Relaxed point defects in Cd4ZnTe5 (R3m)

Each is one defect in a periodic cell, named by the atoms that it adds and removes. Nearby atoms may have rearranged, and its site needn't be the most stable one. Unless it was free, the lattice is the bulk crystal's, which may come from another functional.

One Cd vacancy (Cd27Te35Zn7), relaxed in r2SCAN:
69
Lattice="9.1437 7.9186 0 -20.5732 -3.9593 0 0 -2.6395 18.7492" pbc="T T T"
Cd -4.455 -0.077 0.055
Cd -13.697 0.109 0.058
Cd -9.127 0.139 0.063
Cd -6.962 3.917 0.06
Cd -2.199 3.891 0.051
Cd 2.164 3.904 0.057
Te -0.013 2.363 0.909
Te -9.389 2.795 0.906
Te 7.11 6.728 0.911
Te -16.001 -1.294 0.978
Te -11.404 -1.333 0.98
Te -6.855 -1.319 0.978
Te -4.594 2.629 0.978
Cd -9.13 2.634 3.682
Cd 0.005 2.634 3.694
Cd 6.87 6.593 3.695
Cd -16.017 -1.325 3.808
Cd -11.421 -1.306 3.81
Cd -6.851 -1.323 3.809
Cd -4.552 2.624 3.807
Te -13.713 -2.642 4.81
Te -11.418 1.338 4.804
Te -6.867 1.326 4.801
Te -2.263 1.306 4.805
Te 2.272 1.304 4.802
Te 0.004 5.255 4.798
Te 4.596 5.288 4.798
Zn -9.137 -2.655 7.455
Zn -13.714 -2.643 7.462
Zn -11.425 1.317 7.454
Zn -6.862 1.321 7.455
Zn -2.28 1.317 7.456
Zn 2.29 1.316 7.451
Zn 4.584 5.286 7.454
Te -16.003 -3.963 8.247
Te -13.71 -0.001 8.24
Te -9.142 -0.009 8.235
Te -4.57 0.003 8.24
Te 0.003 -0.001 8.242
Te -2.283 3.958 8.247
Te 2.297 3.957 8.235
Cd -16.013 -3.959 11.098
Cd -13.715 0.002 11.089
Cd -9.151 0 11.085
Cd -4.574 0 11.092
Cd -0.004 -0.003 11.091
Cd -2.288 3.965 11.099
Cd 2.286 3.961 11.085
Te -11.433 -1.311 12.116
Te -6.863 -1.318 12.104
Te -2.288 -1.32 12.109
Te -9.156 2.635 12.113
Te -4.578 2.642 12.107
Te -0.001 2.642 12.106
Te 4.569 2.641 12.107
Cd -18.413 -5.336 14.972
Cd -2.179 -1.39 14.965
Cd -6.866 -1.309 14.961
Cd -11.43 -1.187 14.975
Cd -4.582 2.643 14.959
Cd -0.011 2.639 14.964
Cd 4.573 2.644 14.963
Te -13.697 -2.627 15.944
Te -9.165 -2.624 15.945
Te -4.562 -2.626 15.941
Te -6.89 1.34 15.943
Te -2.299 1.296 15.938
Te 2.277 1.305 15.941
Te -11.441 1.325 16.186
